Relaxed structures from a DFT study of interstitial O near the interface of orthorhombic HfO2(100) on amorphous SiO2

They can include metastable forms and reference structures, such as a clean host or a free molecule. Learned potentials proposed many of the starting structures, and made any amorphous part.

A periodic cell (Hf50O175Si37, charge -1, net moment 1 μB), relaxed in r2SCAN:
262
Lattice="11.2608 0 0 0.0512 11.2991 0 0 0 25.829" pbc="T T T"
O 9.647 7.981 0.009
O 2.868 6.025 0.1
O 11.163 10.229 0.067
O 6.694 1.107 0.152
O 4.951 7.665 0.228
O 9.259 1.923 0.318
O 0.353 6.775 0.293
O 7.249 8.863 0.297
O 4.839 4.145 0.432
O 2.452 10.933 0.41
Hf 2.405 1.85 0.943
Hf 9.074 4.128 0.948
Hf 1.095 4.964 0.924
Hf 3.557 9.302 1.068
Hf 11.251 8.569 1.195
Hf 6.801 10.713 1.247
Hf 4.602 5.893 1.258
Hf 10.421 0.618 1.436
Hf 5.874 2.802 1.357
Hf 8.195 7.38 1.401
O 4.222 1.6 1.795
O 10.87 3.703 1.837
O 8.748 10.713 1.758
O 6.546 6.173 1.862
O 1.862 8.428 1.878
O 7.671 3.329 2.423
O 2.018 3.4 2.432
O 5.323 10.062 2.395
O 0.943 1.096 2.458
O 3.205 5.574 2.632
O 8.857 5.592 2.573
O 4.157 7.884 2.641
O 9.887 7.905 2.555
O 6.465 1.024 2.727
O 10.992 10.193 2.682
O 0.716 6.13 2.939
O 7.482 8.609 3.013
O 3.02 10.678 3.043
O 9.765 1.628 3.122
O 5.289 3.983 3.052
Hf 4.593 0.522 3.604
Hf 0.263 2.848 3.604
Hf 7.027 5.102 3.636
Hf 2.417 7.308 3.601
Hf 9.233 9.664 3.709
Hf 7.918 1.819 4.013
Hf 3.417 4.066 4.001
Hf 10.266 6.284 4.01
Hf 5.632 8.564 3.956
Hf 1.258 10.845 3.977
O 3.474 1.968 4.46
O 10.293 4.223 4.514
O 5.79 6.498 4.474
O 1.24 8.748 4.495
O 8.058 11.057 4.526
O 0.501 1.294 5.021
O 9.526 8.08 5.047
O 5.043 10.322 5.017
O 7.264 3.564 5.053
O 2.734 5.811 5.099
O 1.663 3.545 5.209
O 8.427 5.812 5.197
O 3.917 8.058 5.238
O 6.142 1.301 5.305
O 10.667 10.345 5.251
O 4.639 4.249 5.726
O 0.164 6.509 5.728
O 6.909 8.791 5.691
O 2.444 11.046 5.728
O 9.114 2.022 5.763
Hf 2.289 1.803 6.266
Hf 9.062 4.079 6.28
Hf 4.548 6.328 6.262
Hf 0.069 8.605 6.254
Hf 6.818 10.861 6.269
Hf 10.319 0.634 6.599
Hf 1.354 5.116 6.646
Hf 8.08 7.402 6.582
Hf 3.634 9.644 6.601
Hf 5.828 2.875 6.651
O 6.391 6.197 7.101
O 1.908 8.515 7.123
O 4.106 1.728 7.178
O 10.892 3.952 7.157
O 8.634 10.782 7.156
O 0.828 1.133 7.583
O 9.861 7.929 7.624
O 5.391 10.203 7.641
O 7.605 3.426 7.703
O 3.141 5.641 7.676
O 8.744 5.663 7.815
O 4.263 7.942 7.835
O 10.995 10.172 7.8
O 6.497 1.153 7.943
O 1.982 3.375 7.91
O 0.761 6.231 8.344
O 7.494 8.517 8.332
O 9.735 1.731 8.423
O 5.231 3.931 8.422
O 3.066 10.768 8.373
Hf 4.722 0.641 8.94
Hf 0.18 2.874 8.931
Hf 6.916 5.197 8.893
Hf 2.497 7.402 8.862
Hf 9.184 9.702 8.858
Hf 1.216 10.784 9.133
Hf 10.165 6.398 9.166
Hf 7.895 1.917 9.331
Hf 3.407 4.024 9.337
Hf 5.673 8.669 9.28
O 1.197 8.725 9.637
O 5.663 6.568 9.67
O 10.261 4.324 9.805
O 8.215 11.207 9.929
O 3.506 1.947 9.969
O 0.624 1.218 10.088
O 2.709 5.815 10.238
O 9.553 8.137 10.21
O 5.128 10.432 10.233
O 10.655 10.343 10.329
O 7.262 3.699 10.386
O 8.368 5.951 10.373
O 3.861 8.168 10.51
O 6.144 1.449 10.594
O 1.588 3.53 10.6
O 4.618 4.286 11.041
O 11.247 6.535 11.005
O 6.957 8.911 10.951
O 9.099 2.193 11.139
O 2.236 10.805 11.107
Hf 4.429 6.384 11.425
Hf 0.12 8.636 11.417
Hf 2.162 1.546 11.497
Hf 9 4.258 11.475
Hf 6.698 10.922 11.645
Hf 9.952 0.406 11.658
Hf 1.222 5.256 11.841
Hf 8.199 7.529 11.824
Hf 5.881 3.038 12.09
O 6.347 6.326 12.136
O 1.813 8.195 12.27
Hf 3.325 9.474 12.309
O 10.812 3.974 12.482
O 0.286 1.472 12.585
O 8.434 11.031 12.552
O 3 5.792 12.817
O 9.863 8.153 12.848
O 3.466 0.98 12.929
O 10.966 10.279 12.897
O 8.753 5.777 12.961
O 6.077 1.253 13.1
O 4.597 7.714 13.15
O 5.171 10.339 13.06
O 1.894 3.264 13.24
O 7.452 3.774 13.191
Si 0.276 2.862 13.396
O 7.269 8.229 13.526
O 4.531 3.405 13.567
Si 6.078 7.188 13.556
Si 4.783 0.497 13.763
O 0.791 5.83 13.761
Si 10.306 9.252 13.991
Si 7.801 5.115 14.129
O 2.7 9.837 14.168
Si 2.269 6.11 14.313
Si 3.157 3.489 14.374
O 6.46 5.965 14.594
O 10.969 2.671 14.837
O 0.31 8.677 14.791
O 9.154 9.598 15.06
O 2.883 4.868 15.16
O 2.536 7.425 15.184
Si 1.865 8.912 15.192
O 4.747 0.655 15.386
O 2.849 2.321 15.452
O 8.686 4.924 15.454
O 0.358 0.271 15.898
Si 11.027 1.744 16.176
O 9.428 7.331 16.342
Si 4.082 1.803 16.365
O 5.033 3.123 16.532
O 9.484 1.556 16.588
Si 9.126 8.923 16.558
Si 9.382 5.755 16.683
O 1.763 9.528 16.698
O 10.804 5.052 17.012
Si 0.505 10.47 17.139
O 0.578 2.66 17.234
O 7.467 3.011 17.328
O 7.692 9.122 17.317
O 10.368 9.629 17.33
Si 6.021 3.539 17.755
O 3.645 1.363 17.866
Si 8.692 2.122 17.881
Si 11.075 3.824 18.063
O 6.067 5.12 18.136
O 8.596 5.553 18.059
O 0.608 0.117 18.421
O 9.711 3.15 18.632
O 8.117 0.888 18.712
Si 7.043 8.938 18.835
O 5.52 2.712 19.049
Si 7.309 5.815 18.966
O 7.302 7.388 19.21
O 5.418 9.007 19.152
Si 4.215 1.81 19.345
O 0.716 4.322 19.283
O 1.312 6.889 19.62
O 0.885 9.46 19.719
O 7.715 10.003 19.789
Si 8.67 0.027 20.029
Si 0.196 10.969 19.961
O 4.648 0.497 20.147
O 10.195 0.946 20.067
Si 1.19 5.44 20.318
O 3.268 2.644 20.387
O 7.455 5.091 20.4
Si 1.571 8.262 20.46
O 9.997 10.288 20.511
O 3.16 8.556 20.558
Si 4.753 8.732 20.62
O 2.651 5.101 20.897
O 1.121 0.282 21.121
O 5.091 4.322 21.212
O 7.98 0.724 21.32
O 5.355 7.397 21.338
Si 3.567 3.896 21.406
O 0.196 5.543 21.604
Si 4.717 0.144 21.731
Si 6.606 4.579 21.669
O 5.137 9.88 21.711
O 0.879 8.045 21.936
O 7.287 3.216 22.175
Si 7.274 1.619 22.387
O 3.322 0.379 22.462
Si 1.734 0.579 22.539
O 5.751 1.091 22.539
Si 0.408 6.704 22.722
O 6.525 5.685 22.865
Si 5.542 6.977 22.884
O 3.351 3.685 23.011
O 1.421 2.066 23.138
O 4.13 6.709 23.624
O 10.335 6.766 23.639
O 1.616 6.361 23.735
O 1.249 10.836 23.683
O 8.098 1.417 23.784
O 6.255 8.165 23.76
Si 2.514 2.825 24.096
Si 2.837 6.992 24.589
O 3.342 1.762 24.975
O 2.691 8.509 25.138
Si 10.146 6.441 25.224
Si 5.895 8.682 25.224
Si 1.148 11.063 25.249
Si 7.898 1.944 25.257
O 1.855 3.574 25.455
O 10.636 4.79 25.494
O 7.406 3.443 25.624
O 5.219 10.111 25.594
O 0.584 1.235 25.764
O 8.599 5.895 25.793

A periodic cell (Hf50O175Si37, charge -1, net moment 1 μB), relaxed in r2SCAN:
262
Lattice="11.2608 0 0 0.0512 11.2991 0 0 0 25.829" pbc="T T T"
O 9.646 7.982 0.01
O 6.705 1.101 0.145
O 2.857 6.024 0.088
O 11.176 10.22 0.082
O 4.957 7.666 0.226
O 9.268 1.928 0.331
O 0.352 6.775 0.279
O 7.251 8.864 0.281
O 4.84 4.146 0.433
O 2.468 10.947 0.436
Hf 2.407 1.859 0.942
Hf 9.071 4.134 0.948
Hf 1.086 4.961 0.907
Hf 3.566 9.31 1.082
Hf 4.598 5.897 1.248
Hf 11.253 8.557 1.203
Hf 6.805 10.71 1.246
Hf 10.427 0.614 1.439
Hf 5.875 2.8 1.355
Hf 8.19 7.383 1.396
O 4.223 1.601 1.796
O 10.867 3.712 1.838
O 8.753 10.712 1.756
O 6.541 6.172 1.862
O 1.866 8.432 1.882
O 7.67 3.33 2.421
O 2.018 3.407 2.423
O 5.323 10.066 2.395
O 0.944 1.098 2.462
O 3.212 5.578 2.632
O 8.853 5.596 2.571
O 4.16 7.886 2.643
O 9.879 7.905 2.556
O 6.469 1.025 2.723
O 10.993 10.191 2.689
O 0.714 6.143 2.935
O 7.477 8.617 3.006
O 9.768 1.629 3.123
O 5.291 3.975 3.054
O 3.024 10.676 3.055
Hf 4.596 0.526 3.606
Hf 0.263 2.85 3.602
Hf 7.023 5.102 3.635
Hf 2.417 7.31 3.601
Hf 9.233 9.665 3.71
Hf 7.919 1.82 4.012
Hf 3.418 4.068 3.999
Hf 10.265 6.285 4.01
Hf 5.632 8.566 3.958
Hf 1.259 10.847 3.981
O 3.472 1.97 4.459
O 10.293 4.224 4.513
O 5.792 6.5 4.475
O 1.242 8.749 4.5
O 8.058 11.06 4.525
O 0.5 1.298 5.023
O 9.526 8.081 5.047
O 5.044 10.323 5.018
O 7.265 3.565 5.053
O 2.734 5.812 5.099
O 1.662 3.548 5.206
O 8.426 5.813 5.197
O 3.918 8.059 5.24
O 6.141 1.303 5.302
O 10.666 10.345 5.255
O 4.639 4.25 5.725
O 0.163 6.509 5.727
O 6.912 8.793 5.689
O 2.442 11.049 5.733
O 9.113 2.023 5.763
Hf 2.288 1.806 6.266
Hf 9.062 4.079 6.28
Hf 4.548 6.33 6.263
Hf 0.069 8.605 6.255
Hf 6.819 10.863 6.269
Hf 10.319 0.636 6.601
Hf 1.354 5.117 6.646
Hf 8.08 7.402 6.582
Hf 3.634 9.646 6.602
Hf 5.828 2.876 6.65
O 6.391 6.199 7.102
O 1.907 8.517 7.126
O 4.106 1.728 7.177
O 10.892 3.952 7.156
O 8.634 10.783 7.157
O 0.828 1.134 7.584
O 9.861 7.93 7.626
O 5.392 10.204 7.639
O 7.605 3.427 7.704
O 3.14 5.643 7.676
O 8.744 5.664 7.816
O 4.262 7.943 7.837
O 10.994 10.174 7.802
O 6.498 1.155 7.942
O 1.983 3.376 7.908
O 0.76 6.231 8.345
O 7.494 8.518 8.333
O 9.735 1.731 8.425
O 5.232 3.932 8.421
O 3.067 10.768 8.375
Hf 4.723 0.642 8.938
Hf 0.181 2.874 8.931
Hf 6.917 5.197 8.894
Hf 2.496 7.404 8.864
Hf 9.184 9.704 8.86
Hf 1.216 10.782 9.134
Hf 10.164 6.399 9.168
Hf 7.895 1.918 9.332
Hf 3.408 4.024 9.337
Hf 5.673 8.669 9.279
O 1.194 8.724 9.641
O 5.664 6.567 9.672
O 10.259 4.324 9.804
O 8.213 11.207 9.928
O 3.506 1.947 9.966
O 0.625 1.218 10.088
O 2.711 5.815 10.238
O 9.552 8.139 10.213
O 5.131 10.432 10.229
O 10.655 10.345 10.333
O 7.264 3.7 10.389
O 8.368 5.951 10.375
O 3.861 8.167 10.511
O 6.145 1.45 10.595
O 1.588 3.531 10.597
O 4.62 4.283 11.042
O 11.243 6.535 11.008
O 6.956 8.91 10.952
O 9.099 2.194 11.141
O 2.238 10.804 11.109
Hf 4.431 6.381 11.425
Hf 0.116 8.637 11.423
Hf 2.164 1.546 11.495
Hf 9.002 4.259 11.477
Hf 6.699 10.922 11.643
Hf 9.954 0.408 11.662
Hf 1.224 5.258 11.839
Hf 8.198 7.53 11.826
Hf 5.886 3.038 12.095
O 6.348 6.323 12.138
O 1.809 8.188 12.268
Hf 3.322 9.467 12.306
O 10.817 3.974 12.477
O 0.291 1.474 12.583
O 8.433 11.032 12.553
O 3.002 5.79 12.817
O 3.469 0.986 12.928
O 9.857 8.159 12.856
O 10.962 10.282 12.905
O 8.756 5.778 12.966
O 6.077 1.25 13.104
O 4.596 7.711 13.149
O 5.168 10.336 13.052
O 1.904 3.264 13.235
O 7.458 3.774 13.199
Si 0.284 2.864 13.39
O 7.265 8.229 13.528
O 4.541 3.41 13.571
Si 6.077 7.185 13.556
Si 4.781 0.491 13.76
O 0.792 5.826 13.76
Si 10.299 9.258 14.001
Si 7.805 5.117 14.135
O 2.696 9.833 14.161
Si 2.27 6.106 14.313
Si 3.163 3.489 14.373
O 6.461 5.965 14.597
O 10.984 2.678 14.833
O 0.304 8.677 14.797
O 9.145 9.607 15.071
O 2.886 4.866 15.16
O 2.535 7.424 15.18
Si 1.863 8.911 15.19
O 4.74 0.631 15.384
O 2.861 2.32 15.45
O 8.687 4.94 15.467
O 0.403 0.279 15.888
Si 11.078 1.753 16.172
Si 4.084 1.782 16.364
O 9.413 7.359 16.368
O 5.065 3.079 16.535
O 9.537 1.559 16.593
Si 9.138 8.955 16.581
Si 9.39 5.778 16.689
O 1.779 9.523 16.696
O 10.828 5.102 17
Si 0.54 10.485 17.148
O 0.618 2.703 17.21
O 10.386 9.671 17.321
O 7.482 2.919 17.387
O 7.713 9.162 17.379
Si 6.039 3.481 17.771
O 3.637 1.35 17.866
Si 8.78 2.119 17.902
Si 11.115 3.866 18.04
O 6.085 5.067 18.127
O 8.605 5.564 18.064
O 0.687 0.177 18.388
O 9.739 3.218 18.597
O 8.318 0.839 18.743
Si 6.983 8.9 18.843
Si 7.307 5.782 18.961
O 5.514 2.675 19.068
O 5.36 8.984 19.129
O 7.25 7.358 19.204
O 0.757 4.355 19.261
Si 4.185 1.8 19.352
O 1.295 6.921 19.6
O 0.794 9.481 19.634
O 7.591 9.951 19.89
Si 0.284 11.099 19.955
Si 8.599 11.215 20.049
O 4.61 0.491 20.166
O 10.725 1.305 20.234
Si 1.209 5.476 20.302
O 10.012 10.521 20.324
O 3.239 2.653 20.375
O 7.447 5.071 20.4
Si 1.497 8.322 20.416
O 3.095 8.602 20.544
Si 4.686 8.727 20.605
O 2.68 5.139 20.866
O 1.369 0.018 21.143
O 5.091 4.277 21.234
O 8.118 0.823 21.297
O 5.286 7.39 21.323
Si 3.547 3.905 21.395
O 0.219 5.56 21.594
Si 4.742 0.132 21.744
Si 6.599 4.579 21.679
O 5.117 9.861 21.694
O 0.801 8.09 21.894
O 7.303 3.237 22.215
Si 7.339 1.64 22.391
O 5.852 1.034 22.494
O 3.423 0.424 22.582
Si 1.816 0.511 22.568
Si 0.39 6.742 22.698
O 6.513 5.711 22.847
Si 5.514 6.991 22.871
O 3.29 3.7 22.993
O 1.428 2 23.125
O 4.122 6.709 23.634
O 10.319 6.769 23.626
O 1.605 6.431 23.712
O 6.232 8.184 23.74
O 1.308 10.788 23.717
O 8.143 1.416 23.79
Si 2.486 2.812 24.08
Si 2.827 7.01 24.591
O 3.348 1.794 24.983
Si 10.138 6.445 25.213
O 2.701 8.523 25.155
Si 5.891 8.687 25.216
Si 7.913 1.941 25.263
Si 1.167 11.05 25.27
O 1.818 3.571 25.431
O 10.623 4.795 25.486
O 7.41 3.439 25.619
O 5.219 10.116 25.597
O 0.59 1.225 25.765
O 8.589 5.9 25.788

A periodic cell (Hf50O175Si37, charge -1, net moment 1 μB), relaxed in r2SCAN:
262
Lattice="11.2608 0 0 0.0512 11.2991 0 0 0 25.829" pbc="T T T"
O 9.646 7.981 0.009
O 2.867 6.026 0.097
O 11.162 10.229 0.068
O 6.693 1.108 0.151
O 4.95 7.666 0.229
O 9.258 1.923 0.317
O 0.354 6.777 0.291
O 7.249 8.864 0.298
O 4.838 4.146 0.431
O 2.451 10.934 0.408
Hf 2.403 1.851 0.942
Hf 9.073 4.128 0.947
Hf 1.095 4.966 0.925
Hf 3.556 9.304 1.067
Hf 11.25 8.569 1.195
Hf 6.8 10.714 1.247
Hf 4.601 5.894 1.257
Hf 10.42 0.619 1.436
Hf 5.873 2.802 1.356
Hf 8.194 7.38 1.4
O 4.221 1.601 1.794
O 10.868 3.704 1.837
O 8.747 10.714 1.758
O 6.545 6.174 1.861
O 1.861 8.429 1.877
O 7.669 3.329 2.422
O 2.017 3.4 2.432
O 5.321 10.062 2.394
O 0.941 1.096 2.458
O 3.202 5.574 2.63
O 8.856 5.593 2.573
O 4.155 7.885 2.641
O 9.885 7.906 2.555
O 6.463 1.025 2.726
O 10.99 10.194 2.682
O 0.714 6.132 2.938
O 7.481 8.609 3.013
O 3.018 10.679 3.043
O 9.764 1.629 3.121
O 5.287 3.985 3.05
Hf 4.591 0.523 3.603
Hf 0.261 2.849 3.603
Hf 7.025 5.103 3.635
Hf 2.416 7.309 3.601
Hf 9.232 9.665 3.709
Hf 7.916 1.819 4.013
Hf 3.415 4.067 4.001
Hf 10.264 6.285 4.01
Hf 5.631 8.564 3.956
Hf 1.257 10.846 3.977
O 3.473 1.969 4.46
O 10.292 4.224 4.514
O 5.789 6.498 4.473
O 1.239 8.749 4.495
O 8.056 11.058 4.525
O 0.499 1.295 5.021
O 9.525 8.081 5.047
O 5.041 10.322 5.016
O 7.263 3.565 5.053
O 2.733 5.812 5.098
O 1.662 3.546 5.209
O 8.425 5.813 5.197
O 3.916 8.058 5.238
O 6.141 1.302 5.305
O 10.665 10.345 5.252
O 4.638 4.25 5.726
O 0.163 6.51 5.727
O 6.907 8.792 5.691
O 2.443 11.047 5.727
O 9.113 2.023 5.762
Hf 2.288 1.804 6.266
Hf 9.061 4.079 6.28
Hf 4.547 6.329 6.262
Hf 0.068 8.605 6.254
Hf 6.817 10.861 6.269
Hf 10.318 0.635 6.6
Hf 1.353 5.117 6.646
Hf 8.079 7.402 6.582
Hf 3.633 9.645 6.601
Hf 5.826 2.876 6.651
O 6.39 6.198 7.101
O 1.907 8.516 7.123
O 4.104 1.728 7.178
O 10.891 3.953 7.157
O 8.633 10.783 7.155
O 0.827 1.133 7.583
O 9.86 7.93 7.624
O 5.39 10.204 7.64
O 7.604 3.427 7.702
O 3.139 5.642 7.676
O 8.742 5.664 7.815
O 4.261 7.943 7.835
O 10.993 10.173 7.8
O 6.496 1.154 7.943
O 1.981 3.376 7.909
O 0.76 6.232 8.343
O 7.492 8.518 8.332
O 9.733 1.731 8.423
O 5.23 3.932 8.422
O 3.065 10.769 8.373
Hf 4.721 0.642 8.94
Hf 0.179 2.874 8.931
Hf 6.915 5.197 8.894
Hf 2.496 7.403 8.863
Hf 9.182 9.703 8.859
Hf 1.215 10.784 9.133
Hf 10.163 6.399 9.166
Hf 7.894 1.917 9.331
Hf 3.406 4.025 9.338
Hf 5.671 8.67 9.28
O 1.195 8.726 9.637
O 5.662 6.568 9.67
O 10.259 4.324 9.805
O 8.213 11.207 9.928
O 3.505 1.947 9.969
O 0.623 1.219 10.088
O 2.708 5.816 10.238
O 9.552 8.138 10.21
O 5.128 10.433 10.232
O 10.654 10.344 10.33
O 7.261 3.7 10.386
O 8.367 5.951 10.373
O 3.859 8.169 10.51
O 6.143 1.45 10.594
O 1.586 3.531 10.6
O 4.617 4.287 11.041
O 11.246 6.535 11.004
O 6.956 8.912 10.951
O 9.098 2.194 11.139
O 2.235 10.805 11.108
Hf 4.428 6.385 11.426
Hf 0.118 8.636 11.417
Hf 2.161 1.547 11.497
Hf 8.999 4.258 11.475
Hf 6.697 10.922 11.645
Hf 9.951 0.407 11.659
Hf 1.222 5.257 11.842
Hf 8.197 7.529 11.824
Hf 5.88 3.038 12.091
O 6.346 6.327 12.136
O 1.811 8.194 12.27
Hf 3.323 9.474 12.311
O 10.812 3.975 12.481
O 0.286 1.473 12.585
O 8.433 11.032 12.552
O 3 5.794 12.817
O 9.862 8.153 12.848
O 3.465 0.982 12.929
O 10.965 10.279 12.898
O 8.751 5.777 12.962
O 6.076 1.253 13.101
O 5.169 10.34 13.06
O 1.895 3.265 13.239
O 7.451 3.774 13.19
O 4.596 7.715 13.15
Si 0.276 2.863 13.395
O 7.267 8.23 13.527
O 4.531 3.407 13.568
Si 6.077 7.188 13.556
Si 4.781 0.497 13.763
O 0.791 5.831 13.762
Si 10.305 9.252 13.992
Si 7.799 5.114 14.129
O 2.698 9.837 14.17
Si 2.268 6.111 14.314
Si 3.156 3.49 14.374
O 6.459 5.965 14.594
O 10.972 2.673 14.837
O 0.308 8.676 14.793
O 9.152 9.597 15.06
O 2.882 4.869 15.16
O 2.534 7.426 15.186
Si 1.863 8.913 15.194
O 4.744 0.653 15.386
O 2.848 2.322 15.452
O 8.683 4.922 15.455
O 0.356 0.27 15.897
Si 11.029 1.745 16.174
O 9.422 7.329 16.345
Si 4.08 1.801 16.366
O 5.034 3.118 16.534
O 9.484 1.56 16.582
Si 9.123 8.921 16.558
Si 9.379 5.752 16.685
O 1.759 9.53 16.7
O 10.802 5.05 17.011
Si 0.5 10.47 17.139
O 0.581 2.66 17.232
O 7.467 3.003 17.336
O 7.689 9.124 17.316
O 10.366 9.626 17.33
Si 6.02 3.532 17.759
O 3.64 1.361 17.867
Si 8.696 2.116 17.881
Si 11.075 3.822 18.063
O 6.066 5.114 18.138
O 8.596 5.546 18.062
O 0.594 0.121 18.42
O 9.715 3.144 18.634
O 8.131 0.876 18.709
Si 7.042 8.936 18.835
Si 7.308 5.811 18.966
O 5.518 2.706 19.052
O 7.299 7.384 19.204
O 5.418 9.008 19.154
Si 4.21 1.807 19.347
O 0.716 4.324 19.282
O 1.31 6.892 19.617
O 0.894 9.466 19.716
O 7.719 9.995 19.793
Si 8.674 0.02 20.033
Si 0.197 10.972 19.963
O 4.639 0.494 20.15
O 10.195 0.947 20.087
Si 1.189 5.442 20.315
O 3.264 2.645 20.387
O 7.454 5.091 20.402
Si 1.571 8.265 20.458
O 10.001 10.283 20.512
O 3.162 8.549 20.56
Si 4.754 8.731 20.622
O 2.652 5.105 20.892
O 1.128 0.282 21.119
O 5.09 4.319 21.212
O 7.973 0.719 21.318
O 5.359 7.397 21.339
Si 3.565 3.898 21.405
O 0.197 5.544 21.603
Si 4.715 0.142 21.733
Si 6.604 4.577 21.67
O 5.135 9.88 21.714
O 0.873 8.048 21.932
O 7.287 3.214 22.173
Si 7.272 1.616 22.386
O 3.322 0.377 22.47
Si 1.734 0.579 22.541
O 5.748 1.091 22.54
Si 0.407 6.707 22.72
O 6.524 5.682 22.867
Si 5.543 6.976 22.885
O 3.345 3.689 23.01
O 1.42 2.065 23.139
O 4.13 6.71 23.623
O 10.334 6.767 23.637
O 1.616 6.366 23.732
O 1.244 10.836 23.682
O 8.097 1.415 23.782
O 6.257 8.163 23.762
Si 2.512 2.827 24.095
Si 2.836 6.993 24.588
O 3.342 1.767 24.975
O 2.692 8.511 25.138
Si 10.145 6.441 25.223
Si 5.895 8.682 25.225
Si 1.146 11.063 25.248
Si 7.897 1.944 25.256
O 1.852 3.575 25.455
O 10.635 4.792 25.494
O 7.405 3.444 25.622
O 5.219 10.112 25.593
O 0.583 1.236 25.764
O 8.597 5.896 25.792
